Relaxed structures from a DFT study of SiMe3Cl adsorbed on α-quartz SiO2(0001) with 9.7 geminal silanols per nm²

They can include metastable forms and reference structures, such as a clean host or a free molecule. Learned potentials proposed many of the starting structures, and made any amorphous part.

A slab (C3ClH37O84Si36), relaxed in r2SCAN+rVV10 with the first 56 atoms held:
161
Lattice="12.8783 0 0 -6.4392 11.153 0 0 0 30" pbc="T T F"
O 4.898 0.035 5
H 0.004 0.703 5.009
O 0.299 1.628 5
H 8.283 2.296 5.009
O 8.578 3.221 5
H 3.683 3.89 5.009
O 3.978 4.815 5
H -0.916 5.483 5.009
O -0.621 6.408 5
H 7.363 7.076 5.009
O 7.658 8.001 5
H 2.764 8.669 5.009
O 3.058 9.595 5
H -1.836 10.263 5.009
H 6.634 0.006 5.192
H 2.035 1.599 5.192
H 10.314 3.192 5.192
H 5.714 4.786 5.192
H 1.115 6.379 5.192
H -3.485 7.972 5.192
H 4.794 9.565 5.192
O 7.541 0.274 5.441
O 2.942 1.867 5.441
O -1.658 3.46 5.441
O 6.621 5.053 5.441
O 2.022 6.647 5.441
O -2.578 8.24 5.441
O 5.701 9.833 5.441
Si 4.106 0.968 6.098
Si -0.493 2.562 6.098
Si 7.786 4.155 6.098
Si 3.187 5.748 6.098
Si -1.413 7.341 6.098
Si 6.866 8.935 6.098
Si 2.267 10.528 6.098
O 9.677 0.513 6.697
O 5.077 2.107 6.697
O 0.478 3.7 6.697
O 8.757 5.293 6.697
O 4.157 6.887 6.697
O -0.442 8.48 6.697
O -5.042 10.073 6.697
O -0.869 1.538 7.291
O 7.41 3.131 7.291
O 2.81 4.724 7.291
O -1.789 6.317 7.291
O 6.49 7.911 7.291
O 1.891 9.504 7.291
O -2.709 11.097 7.291
Si 10.744 0.739 7.89
Si 6.144 2.333 7.89
Si 1.545 3.926 7.89
Si -3.054 5.519 7.89
Si 5.224 7.113 7.89
Si 0.625 8.706 7.89
Si -3.974 10.299 7.89
O 6.617 0.913 8.485
O 2.017 2.507 8.488
O 10.297 4.098 8.483
O 5.695 5.692 8.482
O 1.095 7.287 8.488
O -3.502 8.879 8.486
O 4.781 10.471 8.479
O 10.068 1.573 9.097
O 5.466 3.167 9.096
O 0.865 4.762 9.095
O 9.147 6.353 9.096
O 4.543 7.946 9.094
O -0.055 9.541 9.095
O -4.651 11.136 9.095
Si 1.751 1.476 9.703
Si 10.029 3.068 9.698
Si 5.426 4.662 9.697
Si 0.827 6.255 9.703
Si -3.773 7.847 9.7
Si 4.504 9.441 9.693
Si -0.095 11.036 9.699
O 4.892 0.093 10.374
O 0.298 1.681 10.38
O 8.576 3.275 10.373
O 3.975 4.868 10.376
O -0.622 6.466 10.386
O 7.649 8.052 10.37
O 3.049 9.656 10.359
O 7.484 0.118 10.821
O 2.894 1.716 10.821
O -1.705 3.307 10.816
O 6.572 4.902 10.813
O 1.972 6.492 10.82
O -2.633 8.084 10.821
O 5.641 9.675 10.817
Si 4.187 1.027 11.491
Si -0.41 2.625 11.487
Si 7.869 4.221 11.479
Si 3.269 5.809 11.486
Si -1.334 7.408 11.492
Si 6.944 8.998 11.477
Si 2.348 10.591 11.476
O 9.854 0.536 11.979
O 5.259 2.115 12.006
O 0.661 3.716 11.995
O 8.941 5.315 11.98
O 4.341 6.903 11.989
O -0.27 8.506 12.001
O -4.867 10.097 11.97
O 3.73 0.188 12.792
O -0.87 1.8 12.799
O 7.418 3.399 12.794
O 2.82 4.983 12.8
O -1.787 6.582 12.807
O 6.499 8.174 12.796
O 1.915 9.748 12.785
Si 10.757 0.895 13.277
Si 6.178 2.486 13.291
Si 1.574 4.073 13.289
Si -3.036 5.669 13.28
Si 5.251 7.265 13.281
Si 0.66 8.857 13.282
Si -3.973 10.458 13.277
O 6.945 1.246 13.994
O 2.313 2.829 14.007
O -2.299 4.42 13.997
O 5.994 6.018 13.997
O 1.396 7.602 13.993
O -3.273 9.195 14.006
O 5.058 10.798 13.991
H -3.681 8.315 14.135
H 0.563 0.019 14.216
H 6.527 0.397 14.241
H 1.907 1.96 14.202
H 10.172 3.549 14.177
H 5.588 5.146 14.181
H 0.986 6.733 14.177
H 4.654 9.926 14.174
O 1.518 0.209 14.257
H 8.874 1.596 14.271
O 9.829 1.79 14.284
H 4.312 3.168 14.331
O 5.26 3.389 14.3
H -0.307 4.78 14.28
O 0.646 4.976 14.293
H 7.952 6.356 14.271
O 8.906 6.56 14.286
H 3.371 7.964 14.275
O 4.325 8.161 14.29
H -1.186 9.62 14.326
O -0.227 9.769 14.306
Cl 4.277 0.578 16.227
H -2.074 8.259 16.208
H -4.788 9.578 16.429
H -0.671 8.889 17.083
C -1.741 8.688 17.154
C -4.532 9.955 17.42
Si -2.702 10.222 17.577
H -5.083 10.883 17.58
H -1.896 7.935 17.932
H -4.871 9.226 18.16
C -2.244 10.861 19.262
H -1.173 11.054 19.332
H 3.669 0.638 19.484
H -2.508 10.131 20.031

A slab (C3ClH37O84Si36), relaxed in r2SCAN+rVV10 with the first 56 atoms held:
161
Lattice="12.8783 0 0 -6.4392 11.153 0 0 0 30" pbc="T T F"
O 4.898 0.035 5
H 0.004 0.703 5.009
O 0.299 1.628 5
H 8.283 2.296 5.009
O 8.578 3.221 5
H 3.683 3.89 5.009
O 3.978 4.815 5
H -0.916 5.483 5.009
O -0.621 6.408 5
H 7.363 7.076 5.009
O 7.658 8.001 5
H 2.764 8.669 5.009
O 3.058 9.595 5
H -1.836 10.263 5.009
H 6.634 0.006 5.192
H 2.035 1.599 5.192
H 10.314 3.192 5.192
H 5.714 4.786 5.192
H 1.115 6.379 5.192
H -3.485 7.972 5.192
H 4.794 9.565 5.192
O 7.541 0.274 5.441
O 2.942 1.867 5.441
O -1.658 3.46 5.441
O 6.621 5.053 5.441
O 2.022 6.647 5.441
O -2.578 8.24 5.441
O 5.701 9.833 5.441
Si 4.106 0.968 6.098
Si -0.493 2.562 6.098
Si 7.786 4.155 6.098
Si 3.187 5.748 6.098
Si -1.413 7.341 6.098
Si 6.866 8.935 6.098
Si 2.267 10.528 6.098
O 9.677 0.513 6.697
O 5.077 2.107 6.697
O 0.478 3.7 6.697
O 8.757 5.293 6.697
O 4.157 6.887 6.697
O -0.442 8.48 6.697
O -5.042 10.073 6.697
O -0.869 1.538 7.291
O 7.41 3.131 7.291
O 2.81 4.724 7.291
O -1.789 6.317 7.291
O 6.49 7.911 7.291
O 1.891 9.504 7.291
O -2.709 11.097 7.291
Si 10.744 0.739 7.89
Si 6.144 2.333 7.89
Si 1.545 3.926 7.89
Si -3.054 5.519 7.89
Si 5.224 7.113 7.89
Si 0.625 8.706 7.89
Si -3.974 10.299 7.89
O 6.613 0.915 8.49
O 2.022 2.51 8.49
O 10.312 4.096 8.467
O 5.694 5.693 8.489
O 1.099 7.291 8.496
O -3.507 8.876 8.483
O 4.778 10.472 8.483
O 10.053 1.568 9.088
O 5.465 3.167 9.097
O 0.864 4.763 9.091
O 9.147 6.348 9.098
O 4.546 7.947 9.096
O -0.06 9.548 9.093
O -4.643 11.137 9.099
Si 1.754 1.479 9.706
Si 10.014 3.067 9.674
Si 5.416 4.661 9.701
Si 0.826 6.253 9.704
Si -3.774 7.845 9.698
Si 4.508 9.441 9.696
Si -0.095 11.04 9.708
O 8.55 3.3 10.311
O 4.909 0.117 10.412
O 0.294 1.685 10.368
O 3.961 4.863 10.369
O -0.632 6.458 10.372
O 7.649 8.045 10.371
O 3.057 9.646 10.376
O 7.497 0.119 10.82
O 2.891 1.72 10.832
O -1.744 3.286 10.815
O 6.548 4.897 10.833
O 1.963 6.484 10.831
O -2.631 8.086 10.816
O 5.652 9.681 10.812
Si 4.185 1.05 11.523
Si -0.431 2.624 11.467
Si 7.867 4.214 11.454
Si 3.253 5.782 11.497
Si -1.337 7.398 11.482
Si 6.946 8.992 11.478
Si 2.351 10.586 11.486
O 0.604 3.757 11.949
O 9.859 0.527 11.993
O 8.934 5.309 11.965
O 4.327 6.867 12.019
O -0.259 8.485 11.988
O -4.854 10.078 11.979
O 5.237 2.146 12.066
O 7.471 3.338 12.749
O 3.718 0.204 12.819
O -0.858 1.793 12.79
O 2.792 4.934 12.792
O -1.793 6.572 12.795
O 6.484 8.17 12.79
O 1.901 9.752 12.796
Si 10.777 0.883 13.28
Si 6.231 2.466 13.308
Si 1.511 4.062 13.26
Si -3.046 5.664 13.268
Si 5.252 7.252 13.293
Si 0.652 8.844 13.28
Si -3.962 10.434 13.288
O 6.936 1.186 13.998
O 2.135 2.784 13.997
O -2.306 4.415 13.985
O 6.025 6.028 14.015
O 1.386 7.6 14.007
O -3.208 9.184 13.989
O 5.078 10.781 13.986
H 1.744 1.901 14.133
H 6.524 0.312 14.154
H 10.168 3.545 14.171
H 5.653 5.143 14.217
H 0.981 6.718 14.155
H -3.619 8.317 14.178
H 4.666 9.914 14.173
O 1.517 0.137 14.297
H 8.907 1.565 14.302
O 9.859 1.772 14.302
H -0.347 4.823 14.25
O 0.608 5.013 14.251
H 7.945 6.367 14.256
O 8.902 6.555 14.275
H 3.373 7.951 14.289
O 4.326 8.148 14.304
H -1.231 9.557 14.271
O -0.275 9.746 14.284
H -5.873 11.078 14.264
O 5.473 3.433 14.382
H 4.848 3.034 15.011
H 3.272 4.966 15.373
H 0.822 3.033 16.264
C 3.371 5.178 16.438
H 4.411 5.449 16.635
H 2.749 6.049 16.662
Cl 3.97 2.068 16.855
C 1.056 3.286 17.298
Si 2.845 3.735 17.485
H 0.423 4.127 17.591
H 0.803 2.432 17.93
C 3.295 4.007 19.267
H 4.362 4.205 19.38
H 2.748 4.865 19.667
H 3.046 3.136 19.875

A slab (C3ClH37O84Si36), relaxed in r2SCAN+rVV10 with the first 56 atoms held:
161
Lattice="12.8783 0 0 -6.4392 11.153 0 0 0 30" pbc="T T F"
O 4.898 0.035 5
H 0.004 0.703 5.009
O 0.299 1.628 5
H 8.283 2.296 5.009
O 8.578 3.221 5
H 3.683 3.89 5.009
O 3.978 4.815 5
H -0.916 5.483 5.009
O -0.621 6.408 5
H 7.363 7.076 5.009
O 7.658 8.001 5
H 2.764 8.669 5.009
O 3.058 9.595 5
H -1.836 10.263 5.009
H 6.634 0.006 5.192
H 2.035 1.599 5.192
H 10.314 3.192 5.192
H 5.714 4.786 5.192
H 1.115 6.379 5.192
H -3.485 7.972 5.192
H 4.794 9.565 5.192
O 7.541 0.274 5.441
O 2.942 1.867 5.441
O -1.658 3.46 5.441
O 6.621 5.053 5.441
O 2.022 6.647 5.441
O -2.578 8.24 5.441
O 5.701 9.833 5.441
Si 4.106 0.968 6.098
Si -0.493 2.562 6.098
Si 7.786 4.155 6.098
Si 3.187 5.748 6.098
Si -1.413 7.341 6.098
Si 6.866 8.935 6.098
Si 2.267 10.528 6.098
O 9.677 0.513 6.697
O 5.077 2.107 6.697
O 0.478 3.7 6.697
O 8.757 5.293 6.697
O 4.157 6.887 6.697
O -0.442 8.48 6.697
O -5.042 10.073 6.697
O -0.869 1.538 7.291
O 7.41 3.131 7.291
O 2.81 4.724 7.291
O -1.789 6.317 7.291
O 6.49 7.911 7.291
O 1.891 9.504 7.291
O -2.709 11.097 7.291
Si 10.744 0.739 7.89
Si 6.144 2.333 7.89
Si 1.545 3.926 7.89
Si -3.054 5.519 7.89
Si 5.224 7.113 7.89
Si 0.625 8.706 7.89
Si -3.974 10.299 7.89
O 6.619 0.913 8.483
O 2.016 2.507 8.487
O 10.299 4.098 8.481
O 5.694 5.692 8.485
O 1.096 7.287 8.487
O -3.503 8.879 8.486
O 4.778 10.471 8.482
O 10.067 1.573 9.096
O 5.467 3.167 9.097
O 0.866 4.763 9.095
O 9.147 6.351 9.096
O 4.543 7.947 9.095
O -0.054 9.542 9.095
O -4.651 11.136 9.095
Si 1.751 1.476 9.703
Si 10.028 3.069 9.696
Si 5.426 4.662 9.7
Si 0.828 6.256 9.702
Si -3.774 7.846 9.699
Si 4.505 9.441 9.696
Si -0.093 11.037 9.698
O 4.895 0.096 10.372
O 0.299 1.682 10.382
O 8.575 3.279 10.369
O 3.976 4.867 10.379
O -0.621 6.469 10.385
O 7.647 8.044 10.367
O 3.053 9.652 10.372
O 7.488 0.12 10.818
O 2.894 1.718 10.82
O -1.708 3.307 10.815
O 6.57 4.9 10.817
O 1.974 6.493 10.819
O -2.634 8.083 10.821
O 5.647 9.677 10.816
Si 4.189 1.031 11.489
Si -0.411 2.628 11.485
Si 7.87 4.22 11.479
Si 3.269 5.809 11.488
Si -1.334 7.409 11.492
Si 6.948 8.994 11.475
Si 2.346 10.591 11.482
O 9.855 0.535 11.985
O 5.26 2.12 12.005
O 0.657 3.723 11.991
O 8.94 5.315 11.982
O 4.341 6.904 11.991
O -0.273 8.51 12.001
O -4.852 10.084 11.963
O 3.733 0.191 12.79
O -0.867 1.804 12.8
O 7.426 3.391 12.792
O 2.816 4.986 12.803
O -1.785 6.58 12.805
O 6.5 8.176 12.796
O 1.902 9.761 12.795
Si 10.76 0.896 13.28
Si 6.179 2.487 13.289
Si 1.569 4.075 13.286
Si -3.035 5.67 13.282
Si 5.252 7.268 13.282
Si 0.649 8.862 13.289
Si -3.958 10.444 13.271
O 6.928 1.242 14
O 2.302 2.825 14
O -2.295 4.42 13.995
O 5.992 6.024 14.003
O 1.389 7.607 13.992
O -3.239 9.193 14
O 5.067 10.8 13.991
O 1.512 0.18 14.249
H 6.515 0.382 14.217
H 1.901 1.951 14.173
H 10.173 3.552 14.181
H 5.591 5.147 14.176
H 0.981 6.738 14.177
H -3.649 8.323 14.172
H 4.664 9.927 14.171
H -5.882 11.147 14.173
H 8.879 1.593 14.281
O 9.835 1.786 14.292
O 5.275 3.412 14.29
H -0.309 4.779 14.284
O 0.645 4.974 14.296
H 7.956 6.361 14.275
O 8.91 6.558 14.292
H 3.372 7.976 14.275
O 4.326 8.171 14.286
H -1.204 9.595 14.342
O -0.248 9.768 14.311
H 4.34 3.16 14.378
Cl 4.208 0.76 16.186
H 0.83 1.542 16.376
H -4.829 9.746 16.426
H 1.784 2.746 17.25
C 1.367 1.739 17.305
C -4.377 9.886 17.409
H -3.571 9.158 17.52
Si 2.692 0.47 17.603
H 0.641 1.717 18.123
H -5.135 9.674 18.167
C 3.493 0.722 19.262
H 4.309 0.015 19.418
H 3.899 1.731 19.353
H 2.763 0.579 20.063

A slab (C3ClH37O84Si36), relaxed in r2SCAN+rVV10 with the first 56 atoms held:
161
Lattice="12.8783 0 0 -6.4392 11.153 0 0 0 30" pbc="T T F"
O 4.898 0.035 5
H 0.004 0.703 5.009
O 0.299 1.628 5
H 8.283 2.296 5.009
O 8.578 3.221 5
H 3.683 3.89 5.009
O 3.978 4.815 5
H -0.916 5.483 5.009
O -0.621 6.408 5
H 7.363 7.076 5.009
O 7.658 8.001 5
H 2.764 8.669 5.009
O 3.058 9.595 5
H -1.836 10.263 5.009
H 6.634 0.006 5.192
H 2.035 1.599 5.192
H 10.314 3.192 5.192
H 5.714 4.786 5.192
H 1.115 6.379 5.192
H -3.485 7.972 5.192
H 4.794 9.565 5.192
O 7.541 0.274 5.441
O 2.942 1.867 5.441
O -1.658 3.46 5.441
O 6.621 5.053 5.441
O 2.022 6.647 5.441
O -2.578 8.24 5.441
O 5.701 9.833 5.441
Si 4.106 0.968 6.098
Si -0.493 2.562 6.098
Si 7.786 4.155 6.098
Si 3.187 5.748 6.098
Si -1.413 7.341 6.098
Si 6.866 8.935 6.098
Si 2.267 10.528 6.098
O 9.677 0.513 6.697
O 5.077 2.107 6.697
O 0.478 3.7 6.697
O 8.757 5.293 6.697
O 4.157 6.887 6.697
O -0.442 8.48 6.697
O -5.042 10.073 6.697
O -0.869 1.538 7.291
O 7.41 3.131 7.291
O 2.81 4.724 7.291
O -1.789 6.317 7.291
O 6.49 7.911 7.291
O 1.891 9.504 7.291
O -2.709 11.097 7.291
Si 10.744 0.739 7.89
Si 6.144 2.333 7.89
Si 1.545 3.926 7.89
Si -3.054 5.519 7.89
Si 5.224 7.113 7.89
Si 0.625 8.706 7.89
Si -3.974 10.299 7.89
O 6.617 0.913 8.483
O 2.02 2.506 8.485
O 10.294 4.099 8.485
O 5.7 5.694 8.484
O 1.096 7.285 8.483
O -3.503 8.879 8.486
O 4.777 10.472 8.486
O 10.066 1.574 9.095
O 5.468 3.168 9.096
O 0.867 4.76 9.096
O 9.146 6.354 9.096
O 4.545 7.947 9.095
O -0.053 9.54 9.096
O -4.653 11.134 9.095
Si 1.746 1.475 9.698
Si 10.026 3.068 9.7
Si 5.431 4.663 9.698
Si 0.826 6.255 9.698
Si -3.772 7.848 9.701
Si 4.506 9.441 9.7
Si -0.092 11.035 9.698
O 4.894 0.091 10.371
O 0.293 1.686 10.37
O 8.574 3.274 10.379
O 3.978 4.873 10.371
O -0.625 6.462 10.376
O 7.656 8.055 10.381
O 3.055 9.651 10.377
O 7.488 0.12 10.818
O 2.887 1.71 10.82
O -1.709 3.308 10.818
O 6.572 4.899 10.819
O 1.971 6.495 10.815
O -2.628 8.086 10.819
O 5.65 9.677 10.819
Si 4.187 1.029 11.482
Si -0.412 2.624 11.483
Si 7.869 4.216 11.488
Si 3.272 5.817 11.477
Si -1.331 7.403 11.486
Si 6.947 8.998 11.488
Si 2.349 10.596 11.485
O 9.855 0.538 11.988
O 5.254 2.127 11.986
O 0.66 3.718 11.987
O 8.94 5.307 11.996
O 4.34 6.912 11.982
O -0.26 8.498 11.989
O -4.862 10.094 11.992
O 3.744 0.198 12.796
O -0.86 1.792 12.792
O 7.411 3.39 12.801
O 2.824 4.988 12.792
O -1.781 6.577 12.8
O 6.497 8.171 12.803
O 1.896 9.77 12.8
Si 10.769 0.891 13.284
Si 6.161 2.483 13.282
Si 1.571 4.086 13.274
Si -3.025 5.666 13.289
Si 5.246 7.264 13.282
Si 0.648 8.862 13.283
Si -3.949 10.451 13.284
O 6.897 1.236 14
O 2.319 2.837 13.988
O -2.286 4.424 14.009
O 5.984 6.011 13.991
O 1.389 7.617 14.003
O -3.212 9.2 13.998
O 5.064 10.787 13.987
H 6.49 0.365 14.181
H 1.888 1.981 14.191
H 4.271 3.195 14.244
H 10.191 3.554 14.207
H 5.573 5.143 14.175
H 0.984 6.741 14.172
H -3.618 8.327 14.175
H 4.648 9.925 14.184
H 0.626 0.031 14.321
O 1.583 0.204 14.295
H 8.887 1.594 14.275
O 9.84 1.789 14.288
O 5.228 3.377 14.289
O 0.664 5.007 14.275
H 7.971 6.375 14.277
O 8.925 6.57 14.291
H 3.36 7.96 14.275
O 4.315 8.15 14.294
H -1.236 9.562 14.274
O -0.282 9.758 14.289
H -0.273 4.755 14.36
H 3.146 1.656 16.302
Cl -0.243 2.317 16.258
H 2.29 4.575 16.481
H 2.313 0.405 17.226
C 2.675 1.433 17.26
C 1.869 4.39 17.47
Si 1.304 2.629 17.637
H 1.046 5.091 17.619
H 3.443 1.5 18.035
H 2.64 4.606 18.215
C 0.566 2.304 19.313
H 0.201 1.278 19.389
H -0.272 2.975 19.51
H 1.314 2.456 20.095
